Relaxed crystal structures

Zr4N3H (Pm-3m), relaxed in r2SCAN:
{"group": "Pm-3m", "cell": {"a": 4.585}, "sites": [["Zr", "1a", 0, 0, 0], ["Zr", "3c", 0, 0.5, 0.5], ["N", "3d", 0.5, 0, 0], ["H", "1b", 0.5, 0.5, 0.5]]}

Zr4N3H (R3m), relaxed in r2SCAN:
{"group": "R3m", "cell": {"a": 3.265, "c": 31.939}, "sites": [["Zr", "3a", 0, 0, 0], ["Zr", "3a", 0, 0, 0.4136], ["Zr", "3a", 0, 0, 0.8314], ["Zr", "3a", 0, 0, 0.2444], ["N", "3a", 0, 0, 0.7072], ["N", "3a", 0, 0, 0.1225], ["N", "3a", 0, 0, 0.5384], ["H", "3a", 0, 0, 0.9371]]}

Mg2Zr6N7H (Fm-3m), relaxed in r2SCAN:
{"group": "Fm-3m", "cell": {"a": 9.077}, "sites": [["H", "4a", 0, 0, 0], ["N", "4b", 0.5, 0.5, 0.5], ["N", "24d", 0, 0.25, 0.25], ["Mg", "8c", 0.25, 0.25, 0.25], ["Zr", "24e", 0.2552, 0, 0]]}

Zr7N6H2 (R-3m), relaxed in r2SCAN:
{"group": "R-3m", "cell": {"a": 3.251, "c": 56.259}, "sites": [["Zr", "3a", 0, 0, 0], ["Zr", "6c", 0, 0, 0.3803], ["Zr", "6c", 0, 0, 0.7606], ["Zr", "6c", 0, 0, 0.1405], ["N", "6c", 0, 0, 0.69], ["N", "6c", 0, 0, 0.0707], ["N", "6c", 0, 0, 0.4507], ["H", "6c", 0, 0, 0.8223]]}

Zr6ON4H2 (R-3m), relaxed in r2SCAN:
{"group": "R-3m", "cell": {"a": 3.241, "c": 48.648}, "sites": [["O", "3a", 0, 0, 0], ["Zr", "6c", 0, 0, 0.3625], ["Zr", "6c", 0, 0, 0.0818], ["Zr", "6c", 0, 0, 0.8031], ["N", "6c", 0, 0, 0.7217], ["N", "6c", 0, 0, 0.4428], ["H", "6c", 0, 0, 0.1538]]}

Zr5NbN5H2 (R3m), relaxed in r2SCAN:
{"group": "R3m", "cell": {"a": 3.232, "c": 47.949}, "sites": [["N", "3a", 0, 0, 0], ["Zr", "3a", 0, 0, 0.3607], ["N", "3a", 0, 0, 0.7223], ["Zr", "3a", 0, 0, 0.0833], ["N", "3a", 0, 0, 0.444], ["Nb", "3a", 0, 0, 0.8017], ["H", "3a", 0, 0, 0.1518], ["Zr", "3a", 0, 0, 0.6389], ["N", "3a", 0, 0, 0.2777], ["Zr", "3a", 0, 0, 0.9169], ["N", "3a", 0, 0, 0.5559], ["Zr", "3a", 0, 0, 0.1952], ["H", "3a", 0, 0, 0.8437]]}

Zr5NbN5H2 (P3m1), relaxed in r2SCAN:
{"group": "P3m1", "cell": {"a": 3.197, "c": 16.455}, "sites": [["Zr", "1a", 0, 0, 0], ["N", "1c", "2/3", "1/3", 0.0816], ["Zr", "1b", "1/3", "2/3", 0.1636], ["N", "1a", 0, 0, 0.2432], ["Zr", "1c", "2/3", "1/3", 0.3245], ["N", "1b", "1/3", "2/3", 0.4073], ["Zr", "1a", 0, 0, 0.4899], ["N", "1c", "2/3", "1/3", 0.5697], ["Zr", "1b", "1/3", "2/3", 0.6484], ["N", "1a", 0, 0, 0.7383], ["Nb", "1b", "1/3", "2/3", 0.8221], ["H", "1a", 0, 0, 0.8768], ["H", "1b", "1/3", "2/3", 0.9474]]}

Zr5NbN5H2 (P63mc), relaxed in r2SCAN:
{"group": "P6_3mc", "cell": {"a": 3.208, "c": 32.623}, "sites": [["Zr", "2b", "1/3", "2/3", 0], ["N", "2b", "1/3", "2/3", 0.5405], ["Zr", "2a", 0, 0, 0.0817], ["N", "2b", "1/3", "2/3", 0.122], ["Zr", "2b", "1/3", "2/3", 0.6629], ["N", "2a", 0, 0, 0.2045], ["Zr", "2b", "1/3", "2/3", 0.2458], ["N", "2b", "1/3", "2/3", 0.7861], ["Zr", "2a", 0, 0, 0.3257], ["N", "2b", "1/3", "2/3", 0.3717], ["Nb", "2a", 0, 0, 0.4119], ["H", "2b", "1/3", "2/3", 0.935], ["H", "2a", 0, 0, 0.4738]]}

Zr5Ti2N6H2 (R-3m), relaxed in r2SCAN:
{"group": "R-3m", "cell": {"a": 3.197, "c": 54.723}, "sites": [["Zr", "3a", 0, 0, 0], ["Zr", "6c", 0, 0, 0.3821], ["Zr", "6c", 0, 0, 0.7648], ["Ti", "6c", 0, 0, 0.1425], ["N", "6c", 0, 0, 0.691], ["N", "6c", 0, 0, 0.0735], ["N", "6c", 0, 0, 0.4557], ["H", "6c", 0, 0, 0.8228]]}

Zr6TiN6H2 (R-3m), relaxed in r2SCAN:
{"group": "R-3m", "cell": {"a": 3.217, "c": 55.732}, "sites": [["Ti", "3a", 0, 0, 0], ["Zr", "6c", 0, 0, 0.3779], ["Zr", "6c", 0, 0, 0.7593], ["Zr", "6c", 0, 0, 0.14], ["N", "6c", 0, 0, 0.6876], ["N", "6c", 0, 0, 0.0687], ["N", "6c", 0, 0, 0.4497], ["H", "6c", 0, 0, 0.8223]]}

Zr5TaN5H2 (R3m), relaxed in r2SCAN:
{"group": "R3m", "cell": {"a": 3.224, "c": 47.981}, "sites": [["N", "3a", 0, 0, 0], ["Zr", "3a", 0, 0, 0.361], ["N", "3a", 0, 0, 0.7223], ["Zr", "3a", 0, 0, 0.0831], ["N", "3a", 0, 0, 0.4448], ["Ta", "3a", 0, 0, 0.8021], ["H", "3a", 0, 0, 0.1513], ["Zr", "3a", 0, 0, 0.6388], ["N", "3a", 0, 0, 0.2777], ["Zr", "3a", 0, 0, 0.9168], ["N", "3a", 0, 0, 0.5557], ["Zr", "3a", 0, 0, 0.1951], ["H", "3a", 0, 0, 0.843]]}

Zr6TiN6H2 (R-3m), relaxed in r2SCAN:
{"group": "R-3m", "cell": {"a": 3.192, "c": 56.599}, "sites": [["Ti", "3a", 0, 0, 0], ["Zr", "6c", 0, 0, 0.3784], ["Zr", "6c", 0, 0, 0.0929], ["Zr", "6c", 0, 0, 0.8069], ["N", "6c", 0, 0, 0.6869], ["N", "6c", 0, 0, 0.737], ["N", "6c", 0, 0, 0.4496], ["H", "6c", 0, 0, 0.156]]}

Zr6TiN6H2 (R3m), relaxed in r2SCAN:
{"group": "R3m", "cell": {"a": 3.224, "c": 55.543}, "sites": [["Zr", "3a", 0, 0, 0], ["N", "3a", 0, 0, 0.6904], ["Zr", "3a", 0, 0, 0.3808], ["N", "3a", 0, 0, 0.0717], ["Zr", "3a", 0, 0, 0.7626], ["N", "3a", 0, 0, 0.4529], ["Ti", "3a", 0, 0, 0.1391], ["H", "3a", 0, 0, 0.8196], ["N", "3a", 0, 0, 0.3094], ["Zr", "3a", 0, 0, 0.6185], ["N", "3a", 0, 0, 0.9277], ["Zr", "3a", 0, 0, 0.2375], ["N", "3a", 0, 0, 0.5469], ["Zr", "3a", 0, 0, 0.8564], ["H", "3a", 0, 0, 0.1744]]}

Zr6TiN6H2 (R3m), relaxed in r2SCAN:
{"group": "R3m", "cell": {"a": 3.199, "c": 56.569}, "sites": [["Zr", "3a", 0, 0, 0], ["N", "3a", 0, 0, 0.6891], ["Ti", "3a", 0, 0, 0.3785], ["N", "3a", 0, 0, 0.7346], ["Zr", "3a", 0, 0, 0.0904], ["N", "3a", 0, 0, 0.4468], ["Zr", "3a", 0, 0, 0.8042], ["H", "3a", 0, 0, 0.1534], ["N", "3a", 0, 0, 0.3108], ["Zr", "3a", 0, 0, 0.6188], ["N", "3a", 0, 0, 0.2603], ["Zr", "3a", 0, 0, 0.9043], ["N", "3a", 0, 0, 0.5479], ["Zr", "3a", 0, 0, 0.1906], ["H", "3a", 0, 0, 0.8414]]}

Zr7N6H2 (R-3m), relaxed in r2SCAN:
{"group": "R-3m", "cell": {"a": 3.23, "c": 57.052}, "sites": [["Zr", "3a", 0, 0, 0], ["Zr", "6c", 0, 0, 0.3804], ["Zr", "6c", 0, 0, 0.0943], ["Zr", "6c", 0, 0, 0.8072], ["N", "6c", 0, 0, 0.6889], ["N", "6c", 0, 0, 0.7386], ["N", "6c", 0, 0, 0.4504], ["H", "6c", 0, 0, 0.1559]]}

Zr7N6H2 (P63/mmc), relaxed in r2SCAN:
{"group": "P6_3/mmc", "cell": {"a": 3.227, "c": 38.07}, "sites": [["Zr", "2b", 0, 0, 0.25], ["N", "4f", "1/3", "2/3", 0.7872], ["Zr", "4f", "1/3", "2/3", 0.3207], ["N", "4e", 0, 0, 0.3543], ["Zr", "4f", "1/3", "2/3", 0.8916], ["N", "4e", 0, 0, 0.4285], ["Zr", "4f", "1/3", "2/3", 0.4618], ["H", "4f", "1/3", "2/3", 0.9837]]}
